Relaxed structures: Pm-3m K3OI(110) on Pnma GeS(001)

2 cells of K3OI(110) on 2 of GeS(001), with [1-10] along [010]; the film is strained by +0.0% and −3.1% in the plane and +1.2% along its normal. The learned potential PET-MAD placed the film on the substrate, for up to three pairs of terminations. DFT then relaxed up to 6 Å on each side of the interface, with the rest of the substrate held and the rest of the film rigid, and the same atoms of each slab alone.

The interface (40 Ge, 10 I, 30 K, 10 O and 40 S atoms), relaxed in r2SCAN+rVV10:
130
Lattice="7.2042 0 0 0 10.5188 0 0 0 56" pbc="T T F"
Ge 2.708 0.469 6.739
Ge 6.31 0.469 6.739
S 0.908 1.477 8.009
S 4.51 1.477 8.009
S 2.705 8.924 8.023
S 6.307 8.924 8.023
Ge 0.899 3.919 8.497
Ge 4.501 3.919 8.497
Ge 0.903 9.251 9.618
Ge 4.505 9.251 9.618
S 2.7 3.632 10.075
S 6.302 3.632 10.075
S 0.902 6.888 10.201
S 4.505 6.888 10.201
Ge 2.708 1.262 10.805
Ge 6.31 1.262 10.805
Ge 2.705 6.58 11.793
Ge 6.307 6.58 11.793
S 0.909 1.608 12.392
S 4.511 1.608 12.392
S 2.702 8.924 12.5
S 6.304 8.924 12.5
Ge 0.9 3.96 13.049
Ge 4.503 3.96 13.049
Ge 0.9 9.219 14.095
Ge 4.503 9.219 14.095
S 2.702 3.664 14.644
S 6.304 3.664 14.644
S 0.9 6.854 14.705
S 4.503 6.854 14.705
Ge 2.702 1.299 15.254
Ge 6.304 1.299 15.254
Ge 2.702 6.559 16.3
Ge 6.304 6.559 16.3
S 0.9 1.595 16.849
S 4.503 1.595 16.849
S 2.702 8.924 16.91
S 6.304 8.924 16.91
Ge 0.9 3.96 17.458
Ge 4.503 3.96 17.458
Ge 0.9 9.219 18.505
Ge 4.503 9.219 18.505
S 2.702 3.664 19.053
S 6.304 3.664 19.053
S 0.9 6.854 19.114
S 4.503 6.854 19.114
Ge 2.702 1.299 19.663
Ge 6.304 1.299 19.663
Ge 2.702 6.559 20.709
Ge 6.304 6.559 20.709
S 0.9 1.595 21.258
S 4.503 1.595 21.258
S 2.702 8.924 21.319
S 6.304 8.924 21.319
Ge 0.9 3.96 21.868
Ge 4.503 3.96 21.868
Ge 0.9 9.219 22.914
Ge 4.503 9.219 22.914
S 2.701 3.664 23.474
S 6.302 3.669 23.476
S 0.903 6.859 23.547
S 4.502 6.858 23.566
Ge 2.696 1.31 24.152
Ge 6.304 1.319 24.152
Ge 2.695 6.506 25.138
Ge 6.312 6.503 25.135
S 0.898 1.622 25.763
S 4.498 1.596 25.77
S 2.707 8.926 25.817
S 6.316 8.92 25.79
Ge 0.911 3.994 26.318
Ge 4.463 3.952 26.312
Ge 0.899 9.224 27.354
Ge 4.525 9.176 27.384
S 4.498 6.724 27.788
S 6.292 3.678 27.925
S 2.678 3.649 27.962
S 0.908 6.788 28.005
Ge 6.224 5.753 29.102
Ge 2.776 5.716 29.201
K 0.046 3.146 31.025
K 0.036 8.459 31.01
K 4.994 0.572 32.294
K 5.035 5.823 32.458
O 5.413 8.48 32.643
O 5.421 3.173 32.665
I 1.525 0.56 32.757
I 1.489 5.824 32.854
K 3.424 3.192 34.328
K 3.428 8.47 34.323
K 7.024 3.183 34.616
K 7.017 8.487 34.606
K 1.717 0.577 36.351
I 5.284 0.579 36.432
O 1.731 3.203 36.401
K 1.712 5.84 36.37
I 5.281 5.84 36.418
O 1.729 8.473 36.396
K 3.515 3.211 38.251
K 7.118 3.208 38.251
K 3.515 8.471 38.251
K 7.118 8.468 38.251
I 1.706 0.581 40.134
K 5.304 0.584 40.133
O 5.319 3.212 40.13
I 1.706 5.84 40.134
K 5.304 5.843 40.133
O 5.319 8.472 40.13
K 3.516 3.208 42.014
K 7.117 3.211 42.015
K 3.516 8.468 42.014
K 7.117 8.471 42.015
K 1.702 0.584 43.897
I 5.308 0.581 43.897
O 1.717 3.212 43.893
K 1.702 5.843 43.897
I 5.308 5.84 43.897
O 1.717 8.472 43.893
K 7.026 3.207 45.652
K 7.026 8.466 45.652
K 3.383 3.211 45.928
K 3.383 8.471 45.928
I 1.479 0.581 47.614
O 5.364 3.209 47.613
I 1.479 5.841 47.614
O 5.364 8.468 47.613
K 4.993 0.583 47.662
K 4.993 5.843 47.662
K 7.093 3.21 49.256
K 7.093 8.47 49.256

The strained slab of Pm-3m K3OI(110) alone (10 I, 30 K and 10 O atoms), relaxed in r2SCAN+rVV10:
50
Lattice="7.2042 0 0 0 10.5188 0 0 0 32" pbc="T T F"
K 7.142 3.239 6.927
K 7.142 8.497 6.928
I 1.501 0.609 8.523
K 5.019 0.609 8.485
O 5.388 3.238 8.516
I 1.502 5.867 8.524
K 5.02 5.868 8.49
O 5.387 8.498 8.516
K 3.389 3.24 10.203
K 3.385 8.499 10.199
K 7.011 3.233 10.503
K 7.01 8.496 10.504
K 1.715 0.607 12.249
I 5.278 0.606 12.248
O 1.73 3.237 12.232
K 1.714 5.867 12.248
I 5.278 5.865 12.248
O 1.729 8.497 12.232
K 3.527 3.236 14.117
K 7.13 3.233 14.117
K 3.527 8.495 14.117
K 7.13 8.492 14.117
I 1.718 0.605 16
K 5.316 0.608 16
O 5.331 3.236 15.996
I 1.718 5.864 16
K 5.316 5.867 16
O 5.331 8.496 15.996
K 3.528 3.233 17.88
K 7.129 3.236 17.881
K 3.528 8.492 17.88
K 7.129 8.495 17.881
K 1.714 0.608 19.763
I 5.32 0.605 19.763
O 1.729 3.236 19.759
K 1.714 5.867 19.763
I 5.32 5.864 19.763
O 1.729 8.496 19.759
K 7.038 3.231 21.518
K 7.038 8.49 21.518
K 3.395 3.235 21.794
K 3.395 8.495 21.794
I 1.491 0.606 23.48
K 5.005 0.607 23.529
O 5.377 3.233 23.479
I 1.491 5.865 23.48
K 5.005 5.867 23.529
O 5.377 8.492 23.479
K 7.105 3.234 25.122
K 7.105 8.494 25.122
